Relaxed surfaces of ZnSnO3 (R3c)

Miller indices refer to the conventional cell with roughly a = 5.3 Å, c = 14.0 Å. A slab's termination, or an adsorbate's site, needn't be the most stable one. Unless it was free, the lattice is the bulk crystal's, which may come from another functional.

A (11-20) slab (24 O, 8 Sn and 8 Zn atoms), relaxed in r2SCAN+rVV10:
40
Lattice="5.5574 0 0 0.5795 7.6298 0 0 0 24.239" pbc="T T F"
O 4.869 7.002 7.075
O 1.258 4.201 7.394
O 2.64 1.944 7.485
Zn 5.959 5.786 7.955
Zn 0.683 2.27 8.098
Sn 2.895 0.071 8.216
Sn 2.975 3.816 8.321
O 0.939 0.406 8.874
O 3.125 5.732 8.932
O 4.756 3.177 9.066
O 1.962 3.095 9.935
O 3.734 0.409 10.018
O 5.829 5.708 10.015
Sn 0.673 7.613 10.709
Sn 0.297 3.841 10.796
Zn 3.641 6.008 10.829
Zn 3.348 2.1 10.926
O 5.477 1.892 11.467
O 3.994 4.213 11.636
O 2.241 6.966 11.842
O 5.02 6.966 12.397
O 1.215 4.213 12.603
O 2.698 1.892 12.772
Zn 0.569 2.1 13.313
Sn 3.076 3.841 13.443
Zn 0.862 6.008 13.41
Sn 3.452 7.613 13.53
O 0.955 0.409 14.221
O 3.051 5.708 14.224
O 4.741 3.095 14.304
O 1.977 3.177 15.173
O 5.904 5.732 15.307
O 3.718 0.406 15.365
Sn 5.754 3.816 15.918
Sn 0.117 0.071 16.023
Zn 3.462 2.27 16.141
Zn 3.18 5.786 16.284
O 5.419 1.944 16.754
O 4.036 4.201 16.845
O 2.09 7.002 17.164

A (11-26) slab (36 O, 12 Sn and 12 Zn atoms), relaxed in r2SCAN+rVV10 with the first 25 atoms held:
60
Lattice="7.6518 0 0 -3.6154 8.3619 0 0 0 24.7516" pbc="T T F"
Zn 3.043 1.316 10.626
Zn 6.869 1.316 10.626
O 0.282 5.205 10.64
O -0.878 7.713 10.701
O 1.315 2.28 10.828
O 2.948 6.295 11.199
Sn -2.759 7.078 11.161
Sn 1.067 7.078 11.161
O 4.107 3.252 11.326
O 5.141 0.689 11.387
O 0.282 0.242 12.383
O -0.878 2.751 12.444
Zn -0.573 4.715 12.368
Zn 3.253 4.715 12.368
O -2.3 5.68 12.571
O 2.948 1.332 12.942
Sn 1.067 2.115 12.903
Sn 4.893 2.115 12.903
O 1.526 4.088 13.129
O 0.492 6.652 13.069
O 4.318 3.641 14.126
Zn -0.362 8.114 14.111
Zn 3.464 8.114 14.111
O 3.158 6.15 14.187
O 5.351 0.717 14.313
O 5.738 1.478 6.701
O 3.736 7.225 7.055
Zn -0.862 2.915 7.314
O -0.852 7.899 7.542
Sn 0.866 0.203 7.776
Sn 4.546 0.465 7.825
O 0.95 2.149 7.788
O -0.054 4.612 7.81
Zn 3.096 6.317 8.627
Zn -0.673 6.194 8.739
O 3.829 1.912 8.941
O 2.785 4.418 8.917
O 1.344 7.268 9.008
O -1.192 2.861 9.437
Sn 0.925 3.679 9.356
Sn 4.622 3.727 9.506
O 5.165 5.686 9.489
O -3.485 8.257 9.62
O 0.347 1.672 14.724
Sn 1.254 5.482 14.705
Sn 5.151 5.49 14.699
O -0.624 4.641 14.866
O -2.116 7.533 14.931
O 0.703 7.102 15.852
O 3.094 1.221 16.099
Zn 3.648 3.298 16.168
Sn 5.058 0.55 16.308
Sn 1.142 0.723 16.324
Zn -0.536 3.17 16.272
O 2.061 4.543 16.279
O 4.727 5.111 16.587
O 3.288 8.009 16.653
O 5.365 2.42 16.769
Zn 3.126 6.104 16.804
O 0.601 2.172 17.464

A (11-20) slab (36 O, 12 Sn and 12 Zn atoms), relaxed in r2SCAN+rVV10 with the first 22 atoms held:
60
Lattice="5.5574 0 0 0.5795 7.6298 0 0 0 29.4987" pbc="T T F"
O 2.211 6.944 11.839
O 4.989 6.944 12.4
O 1.209 4.22 12.591
O 2.719 1.906 12.683
Sn 2.799 0.013 13.434
Zn 0.541 2.166 13.434
Sn 3.089 3.828 13.434
Zn 0.831 5.981 13.434
O 3.009 5.721 14.186
O 0.919 0.405 14.278
O 4.699 3.129 14.469
O 1.921 3.129 15.03
O 3.698 0.405 15.221
O 5.787 5.721 15.312
Sn 0.02 0.013 16.064
Zn 3.32 2.166 16.064
Sn 0.31 3.828 16.064
Zn 3.61 5.981 16.064
O 5.498 1.906 16.816
O 3.988 4.22 16.908
O 2.211 6.944 17.099
O 4.989 6.944 17.659
O 4.85 7.012 7.079
O 1.219 4.208 7.393
O 2.614 1.949 7.476
Zn 5.94 5.802 7.976
Zn 0.658 2.274 8.116
Sn 2.872 0.079 8.217
Sn 2.95 3.824 8.297
O 0.922 0.412 8.896
O 3.105 5.734 8.923
O 4.715 3.16 9.093
O 1.939 3.105 9.908
O 3.719 0.413 10.016
O 5.807 5.71 10.023
Sn 0.642 7.624 10.737
Sn 0.299 3.837 10.81
Zn 3.638 5.999 10.817
Zn 3.367 2.14 10.863
O 5.491 1.897 11.528
O 3.993 4.214 11.64
O 1.214 4.214 17.858
O 2.713 1.897 17.971
Zn 0.589 2.14 18.636
Sn 3.077 3.837 18.689
Zn 0.86 5.999 18.681
Sn 3.42 7.624 18.762
O 0.94 0.413 19.482
O 3.028 5.71 19.476
O 4.718 3.105 19.59
O 1.936 3.16 20.406
O 3.701 0.412 20.603
O 5.883 5.734 20.576
Sn 5.729 3.824 21.201
Sn 0.094 0.079 21.282
Zn 3.436 2.274 21.382
Zn 3.161 5.802 21.522
O 5.393 1.949 22.023
O 3.997 4.208 22.106
O 2.071 7.012 22.419
